Relaxed structures: P-3m1 SrMg2Sb2(0001) on P3221 SiO2(10-11)

5 cells of SrMg2Sb2(0001) on 3 of SiO2(10-11), with [11-20] along [1-210]; the film is strained by +3.4% and +0.5% in the plane and −1.1% along its normal. The learned potential PET-MAD placed the film on the substrate, for up to three pairs of terminations. DFT then relaxed up to 6 Å on each side of the interface, with the rest of the substrate held and the rest of the film rigid, and the same atoms of each slab alone.

The interface (30 Mg, 108 O, 30 Sb, 54 Si and 15 Sr atoms), relaxed in r2SCAN+rVV10:
237
Lattice="4.874 0 0 -2.437 20.5212 0 0 0 56" pbc="T T F"
O 3.217 0.142 7.491
O 0.78 6.982 7.491
O 3.217 13.823 7.491
O 3.18 5.485 7.637
O 0.743 12.325 7.637
O -1.694 19.166 7.637
Si 2.142 6.693 8.101
Si -0.295 13.533 8.101
Si 2.142 20.373 8.101
O 1.702 3.316 8.223
O -0.735 10.157 8.223
O 1.702 16.997 8.223
Si 2.88 4.304 8.68
Si 0.443 11.144 8.68
Si -1.994 17.985 8.68
O 0.51 1.047 8.835
O 2.947 7.887 8.835
O 0.51 14.728 8.835
Si 0.67 2.579 9.228
O 4.133 3.442 9.245
Si 3.107 9.419 9.228
O 1.696 10.282 9.245
Si 0.67 16.259 9.228
O -0.741 17.123 9.245
O 1.983 5.482 9.679
O -0.454 12.323 9.679
O 1.983 19.163 9.679
O 1.455 2.608 10.677
O -0.982 9.449 10.677
O 1.455 16.289 10.677
O 3.413 0.697 11.048
O 0.976 7.538 11.048
O -1.461 14.378 11.048
Si 1.172 5.924 11.069
Si -1.265 12.764 11.069
Si 1.172 19.605 11.069
O -0.284 5.261 11.271
O 2.153 12.101 11.271
O -0.284 18.941 11.271
Si 2.519 1.904 11.688
Si 0.082 8.745 11.688
Si 2.519 15.585 11.688
O 2.13 5.372 12.245
O -0.307 12.213 12.245
O 2.13 19.053 12.245
O 3.544 3.045 12.266
O 1.107 9.886 12.266
O -1.33 16.726 12.266
Si 3.569 4.657 12.393
Si 1.132 11.497 12.393
Si -1.305 18.338 12.393
O 1.675 1.264 12.903
O -0.762 8.105 12.903
O 1.675 14.945 12.903
O 4.112 5.041 13.861
O 1.675 11.881 13.861
O -0.762 18.721 13.861
Si 1.132 1.648 14.371
Si 3.569 8.488 14.371
Si 1.132 15.329 14.371
O 1.107 3.26 14.498
O 3.544 10.1 14.498
O 1.107 16.941 14.498
O 4.529 1.033 14.566
O 2.092 7.874 14.566
O -0.345 14.714 14.566
Si 0.173 4.455 15.043
Si 2.61 11.295 15.043
Si 0.173 18.136 15.043
O 2.092 1.036 15.52
O -0.345 7.877 15.52
O 2.092 14.717 15.52
O 1.107 5.65 15.588
O -1.33 12.49 15.588
O 1.107 19.331 15.588
Si 3.569 0.421 15.715
Si 1.132 7.262 15.715
Si -1.305 14.102 15.715
O 4.112 3.869 16.225
O 1.675 10.709 16.225
O -0.762 17.55 16.225
O 4.112 0.805 17.183
O 1.675 7.645 17.183
O -0.762 14.486 17.183
Si 3.569 4.253 17.693
Si 1.132 11.093 17.693
Si -1.305 17.933 17.693
O 3.544 5.864 17.82
O 1.107 12.705 17.82
O -1.33 19.545 17.82
O 2.092 3.638 17.888
O -0.345 10.478 17.888
O 2.092 17.319 17.888
Si 0.173 0.219 18.364
Si 2.61 7.06 18.364
Si 0.173 13.9 18.364
O -0.345 3.641 18.841
O 2.092 10.481 18.841
O -0.345 17.322 18.841
O 1.107 1.414 18.91
O 3.544 8.255 18.91
O 1.107 15.095 18.91
Si 1.132 3.026 19.036
Si 3.569 9.866 19.036
Si 1.132 16.707 19.036
O 1.675 6.474 19.546
O -0.762 13.314 19.546
O 1.675 20.154 19.546
O 1.675 3.41 20.505
O -0.762 10.25 20.505
O 1.675 17.091 20.505
O -0.538 6.07 20.903
Si 0.936 6.744 20.952
Si -1.331 13.664 21.004
Si 1.138 20.501 21.023
O 2.061 13.029 21.089
O -0.33 19.849 21.109
O -1.368 15.273 21.175
O 3.435 1.563 21.272
O 0.836 8.329 21.289
Si 2.476 2.771 21.747
Si 2.638 16.53 21.689
Si 0.055 9.646 21.787
O 1.895 6.057 22.048
O -0.362 13.017 22.132
Si 3.419 5.548 22.151
O 1.107 10.804 22.218
O -1.246 17.694 22.211
O 2.132 19.885 22.155
O 3.454 3.935 22.263
Si 1.137 12.422 22.267
Si -1.24 19.303 22.316
O 1.38 2.27 22.838
O 1.773 16.077 22.968
O -0.824 9.296 23.125
O 4.108 6.134 23.447
O 1.809 12.885 23.649
O -0.576 19.771 23.714
Si 0.771 2.724 24.273
O 0.986 4.3 24.444
O 4.076 2.39 24.537
Si 1.489 16.455 24.509
Si -1.07 9.571 24.711
O 1.22 18.054 24.657
Si -0.007 5.582 24.767
O 3.388 11.128 24.876
O 0.227 15.515 24.854
O 0.995 6.839 24.993
Si 0.312 19.344 25.002
Si 2.414 12.419 25.06
O 1.589 1.754 25.365
O 2.747 8.602 25.426
O 3.712 0.106 25.496
O 2.706 16.144 25.524
O 0.31 9.388 25.634
O -1.526 13.63 25.678
Si 3.208 1.736 25.761
O 3.823 5.24 25.872
Si -0.933 15.149 25.915
Si 1.317 8.038 25.987
O 1.276 12.288 26.167
O -0.651 19.096 26.246
Mg 0.498 0.003 26.785
Mg 0.43 10.838 27.172
Mg 3.264 5.391 27.613
Mg 2.224 13.413 27.633
Mg -0.085 18.091 27.894
Sb 3.391 2.445 28.181
Sb 0.903 7.041 28.347
Sb -0.081 15.173 28.29
Sb 2.885 10.96 28.751
Sb 2.407 19.056 29.002
Sr 0.681 3.981 30.264
Sr 2.999 8.268 30.52
Sr 2.593 0.045 30.578
Sr 0.336 12.271 30.612
Sr 2.685 16.389 30.631
Sb 0.346 1.372 32.526
Sb 2.783 5.476 32.526
Sb 0.346 9.58 32.526
Sb 2.783 13.685 32.526
Sb 0.346 17.789 32.526
Mg 2.783 2.724 33.398
Mg 0.346 6.828 33.398
Mg 2.783 10.932 33.398
Mg 0.346 15.037 33.398
Mg -2.091 19.141 33.398
Mg 0.348 1.381 35.417
Mg 2.785 5.485 35.417
Mg 0.348 9.589 35.417
Mg 2.785 13.694 35.417
Mg 0.348 17.798 35.417
Sb 2.782 2.735 36.288
Sb 0.345 6.839 36.288
Sb 2.782 10.943 36.288
Sb 0.345 15.047 36.288
Sb -2.092 19.151 36.288
Sr 2.783 -0.001 38.277
Sr 0.346 4.103 38.277
Sr 2.783 8.207 38.277
Sr 0.346 12.312 38.277
Sr 2.783 16.416 38.277
Sb 0.346 1.372 40.263
Sb 2.783 5.476 40.263
Sb 0.346 9.58 40.263
Sb 2.783 13.685 40.263
Sb 0.346 17.789 40.263
Mg 2.783 2.724 41.135
Mg 0.346 6.828 41.135
Mg 2.783 10.932 41.135
Mg 0.346 15.037 41.135
Mg -2.091 19.141 41.135
Mg 0.348 1.381 43.154
Mg 2.785 5.485 43.154
Mg 0.348 9.589 43.154
Mg 2.785 13.694 43.154
Mg 0.348 17.798 43.154
Sb 2.782 2.735 44.025
Sb 0.345 6.839 44.025
Sb 2.782 10.943 44.025
Sb 0.345 15.047 44.025
Sb -2.092 19.151 44.025
Sr 0.348 4.094 45.985
Sr 2.785 8.198 45.985
Sr 0.348 12.303 45.985
Sr 2.785 16.407 45.985
Sr 0.348 20.511 45.985
Sb 0.343 1.369 48.07
Sb 2.78 5.473 48.07
Sb 0.343 9.577 48.07
Sb 2.78 13.682 48.07
Sb 0.343 17.786 48.07
Mg 2.778 2.719 48.571
Mg 0.341 6.823 48.571
Mg 2.778 10.927 48.571
Mg 0.341 15.031 48.571
Mg -2.096 19.136 48.571

The strained slab of P-3m1 SrMg2Sb2(0001) alone (30 Mg, 30 Sb and 15 Sr atoms), relaxed in r2SCAN+rVV10:
75
Lattice="4.874 0 0 -2.437 20.5212 0 0 0 33.6" pbc="T T F"
Mg 0.322 1.429 6.504
Mg 2.759 5.533 6.504
Mg 0.322 9.637 6.504
Mg 2.759 13.742 6.504
Mg 0.321 17.846 6.504
Sb 2.761 2.776 7.01
Sb 0.323 6.88 7.01
Sb 2.761 10.985 7.01
Sb 0.324 15.089 7.01
Sb -2.114 19.193 7.01
Sr 2.763 0.047 9.092
Sr 0.326 4.151 9.092
Sr 2.763 8.255 9.092
Sr 0.326 12.36 9.092
Sr 2.763 16.464 9.092
Sb 0.325 1.409 11.051
Sb 2.762 5.513 11.051
Sb 0.325 9.617 11.051
Sb 2.762 13.721 11.051
Sb 0.325 17.826 11.051
Mg 2.762 2.76 11.923
Mg 0.325 6.865 11.923
Mg 2.762 10.969 11.923
Mg 0.325 15.073 11.923
Mg -2.112 19.177 11.923
Mg 0.327 1.417 13.942
Mg 2.764 5.522 13.942
Mg 0.327 9.626 13.942
Mg 2.764 13.73 13.942
Mg 0.327 17.834 13.942
Sb 2.761 2.771 14.813
Sb 0.324 6.875 14.813
Sb 2.761 10.98 14.813
Sb 0.324 15.084 14.813
Sb -2.113 19.188 14.813
Sr 2.762 0.036 16.802
Sr 0.325 4.14 16.802
Sr 2.762 8.244 16.802
Sr 0.325 12.348 16.802
Sr 2.762 16.453 16.802
Sb 0.325 1.409 18.788
Sb 2.762 5.513 18.788
Sb 0.325 9.617 18.788
Sb 2.762 13.721 18.788
Sb 0.325 17.826 18.788
Mg 2.762 2.76 19.66
Mg 0.325 6.865 19.66
Mg 2.762 10.969 19.66
Mg 0.325 15.073 19.66
Mg -2.112 19.177 19.66
Mg 0.327 1.417 21.678
Mg 2.764 5.522 21.678
Mg 0.327 9.626 21.678
Mg 2.764 13.73 21.678
Mg 0.327 17.834 21.678
Sb 2.761 2.771 22.55
Sb 0.324 6.875 22.55
Sb 2.761 10.98 22.55
Sb 0.324 15.084 22.55
Sb -2.113 19.188 22.55
Sr 2.764 0.027 24.51
Sr 0.327 4.131 24.51
Sr 2.764 8.235 24.51
Sr 0.327 12.339 24.51
Sr 2.764 16.444 24.51
Sb 0.322 1.406 26.595
Sb 2.759 5.51 26.595
Sb 0.322 9.614 26.595
Sb 2.759 13.718 26.595
Sb 0.322 17.823 26.595
Mg 2.757 2.755 27.096
Mg 0.32 6.86 27.096
Mg 2.757 10.964 27.096
Mg 0.32 15.068 27.096
Mg -2.117 19.172 27.096

The interface (30 Mg, 108 O, 30 Sb, 54 Si and 15 Sr atoms), relaxed in r2SCAN+rVV10:
237
Lattice="4.874 0 0 -2.437 20.5212 0 0 0 56" pbc="T T F"
O 4.256 2.595 6.624
O 1.819 9.436 6.624
O -0.618 16.276 6.624
Si 3.633 3.105 7.917
Si 1.196 9.945 7.917
Si -1.241 16.786 7.917
O 3.651 4.836 8.116
O 1.214 11.677 8.116
O -1.223 18.517 8.116
O 2.072 2.795 8.304
O -0.365 9.635 8.304
O 2.072 16.476 8.304
Si 3.029 5.871 9.079
Si 0.592 12.712 9.079
Si -1.845 19.552 9.079
O 1.151 0.482 9.175
O 3.588 7.322 9.175
O 1.151 14.162 9.175
O 4.458 2.668 9.312
O 2.021 9.509 9.312
O -0.416 16.349 9.312
Si 1.095 2.146 9.366
Si 3.532 8.986 9.366
Si 1.095 15.826 9.366
O 1.733 5.514 9.921
O -0.704 12.354 9.921
O 1.733 19.195 9.921
O 1.631 2.411 10.873
O -0.806 9.251 10.873
O 1.631 16.092 10.873
Si 1.123 5.906 11.395
Si -1.314 12.747 11.395
Si 1.123 19.587 11.395
O 3.544 0.659 11.498
O -0.387 5.304 11.49
O 1.107 7.499 11.498
O 2.05 12.145 11.49
O -1.33 14.34 11.498
O -0.387 18.985 11.49
Si 2.595 1.862 12.024
Si 0.158 8.702 12.024
Si 2.595 15.543 12.024
O 2.075 5.252 12.511
O -0.362 12.092 12.511
O 2.075 18.933 12.511
O 3.544 3.045 12.57
O 1.107 9.886 12.57
O -1.33 16.726 12.57
Si 3.569 4.657 12.697
Si 1.132 11.497 12.697
Si -1.305 18.338 12.697
O 1.675 1.264 13.206
O -0.762 8.105 13.206
O 1.675 14.945 13.206
O 4.112 5.041 14.165
O 1.675 11.881 14.165
O -0.762 18.721 14.165
Si 1.132 1.648 14.675
Si 3.569 8.488 14.675
Si 1.132 15.329 14.675
O 1.107 3.26 14.801
O 3.544 10.1 14.801
O 1.107 16.941 14.801
O 4.529 1.033 14.87
O 2.092 7.874 14.87
O -0.345 14.714 14.87
Si 0.173 4.455 15.346
Si 2.61 11.295 15.346
Si 0.173 18.136 15.346
O 2.092 1.036 15.823
O -0.345 7.877 15.823
O 2.092 14.717 15.823
O 1.107 5.65 15.891
O -1.33 12.49 15.891
O 1.107 19.331 15.891
Si 3.569 0.421 16.018
Si 1.132 7.262 16.018
Si -1.305 14.102 16.018
O 4.112 3.869 16.528
O 1.675 10.709 16.528
O -0.762 17.55 16.528
O 4.112 0.805 17.486
O 1.675 7.645 17.486
O -0.762 14.486 17.486
Si 3.569 4.253 17.996
Si 1.132 11.093 17.996
Si -1.305 17.933 17.996
O 3.544 5.864 18.123
O 1.107 12.705 18.123
O -1.33 19.545 18.123
O 2.092 3.638 18.191
O -0.345 10.478 18.191
O 2.092 17.319 18.191
Si 0.173 0.219 18.668
Si 2.61 7.06 18.668
Si 0.173 13.9 18.668
O -0.345 3.641 19.145
O 2.092 10.481 19.145
O -0.345 17.322 19.145
O 1.107 1.414 19.213
O 3.544 8.255 19.213
O 1.107 15.095 19.213
Si 1.132 3.026 19.34
Si 3.569 9.866 19.34
Si 1.132 16.707 19.34
O 1.675 6.474 19.849
O -0.762 13.314 19.849
O 1.675 20.154 19.849
O 1.675 3.41 20.808
O -0.762 10.25 20.808
O 1.675 17.091 20.808
Si -1.445 13.797 21.21
O 1.915 13.222 21.331
O -1.264 15.36 21.348
Si 3.681 0.06 21.365
O 3.59 1.679 21.42
Si 1.25 6.857 21.366
O 1.199 8.495 21.417
O -0.201 6.27 21.682
O -0.195 19.959 21.665
Si 0.203 9.628 21.934
Si 2.695 16.594 21.942
Si 2.649 2.854 21.993
O 1.079 10.935 22.369
O -1.231 17.761 22.421
O 3.601 4.05 22.492
O 2.262 6.34 22.491
Si 1.065 12.508 22.514
O 2.271 20.057 22.478
O -0.574 13.082 22.588
Si 3.679 5.63 22.797
Si -1.187 19.352 22.795
O -0.764 9.086 23.093
O 1.82 15.884 23.083
O 1.791 2.304 23.265
O 1.832 12.928 23.864
Si -1.486 12.753 24.248
O 4.12 5.885 24.32
O -0.752 19.544 24.313
O -1.002 11.271 24.45
Si 3.558 9.657 24.502
Si 1.284 16.506 24.493
O 1.408 18.101 24.501
O -0.269 16.062 24.578
Si 1.271 2.812 24.71
O 1.357 4.426 24.742
O 1.981 9.465 24.694
O -0.236 2.311 24.996
O 1.349 7.035 25.255
O -0.998 13.757 25.327
Si 0.471 5.651 25.408
Si 0.362 19.044 25.482
O 2.178 15.762 25.619
O 1.197 20.479 25.627
O -0.446 8.995 25.661
Si 1.124 8.552 25.775
Si -1.129 15.365 25.761
Si 3.689 1.485 26.036
O 2.183 2.217 25.962
O -0.548 15.613 27.195
O 1.61 8.799 27.257
O 4.28 1.701 27.532
Mg 0.15 17.487 27.833
Sb 0.073 5.414 27.906
Mg 1.046 2.715 27.975
Mg 2.507 7.215 28.145
Mg 1.141 10.197 28.716
Mg -1.441 14.694 28.762
Sb 1.027 13.112 29.295
Sb 3.144 1.399 29.375
Sb 2.746 17.469 29.457
Sb 3.536 9.095 29.906
Sr -1.64 20 31.321
Sr 3.427 11.993 31.384
Sr 0.794 15.95 31.421
Sr 3.457 3.816 31.593
Sr 1.032 7.983 31.671
Sb 0.943 2.4 33.477
Sb 3.38 6.504 33.477
Sb 0.943 10.608 33.477
Sb -1.494 14.713 33.477
Sb 0.943 18.817 33.477
Mg 3.38 1.048 34.348
Mg 0.943 5.152 34.348
Mg 3.38 9.256 34.348
Mg 0.943 13.361 34.348
Mg -1.494 17.465 34.348
Mg 0.945 2.391 36.367
Mg 3.382 6.495 36.367
Mg 0.945 10.6 36.367
Mg -1.492 14.704 36.367
Mg 0.945 18.808 36.367
Sb 3.379 1.037 37.239
Sb 0.942 5.142 37.239
Sb 3.379 9.246 37.239
Sb 0.942 13.35 37.239
Sb -1.495 17.454 37.239
Sr 3.38 3.773 39.227
Sr 0.943 7.877 39.227
Sr 3.38 11.981 39.227
Sr 0.943 16.085 39.227
Sr -1.494 20.19 39.227
Sb 0.943 2.4 41.214
Sb 3.38 6.504 41.214
Sb 0.943 10.608 41.214
Sb -1.494 14.713 41.214
Sb 0.943 18.817 41.214
Mg 3.38 1.048 42.085
Mg 0.943 5.152 42.085
Mg 3.38 9.256 42.085
Mg 0.943 13.361 42.085
Mg -1.494 17.465 42.085
Mg 0.945 2.391 44.104
Mg 3.382 6.495 44.104
Mg 0.945 10.6 44.104
Mg -1.492 14.704 44.104
Mg 0.945 18.808 44.104
Sb 3.379 1.037 44.976
Sb 0.942 5.142 44.976
Sb 3.379 9.246 44.976
Sb 0.942 13.35 44.976
Sb -1.495 17.454 44.976
Sr 3.382 3.782 46.936
Sr 0.945 7.886 46.936
Sr 3.382 11.99 46.936
Sr 0.945 16.095 46.936
Sr -1.492 20.199 46.936
Sb 0.94 2.403 49.02
Sb 3.377 6.507 49.02
Sb 0.94 10.611 49.02
Sb -1.497 14.716 49.02
Sb 0.94 18.82 49.02
Mg 3.375 1.053 49.522
Mg 0.938 5.157 49.522
Mg 3.375 9.261 49.522
Mg 0.938 13.366 49.522
Mg -1.499 17.47 49.522
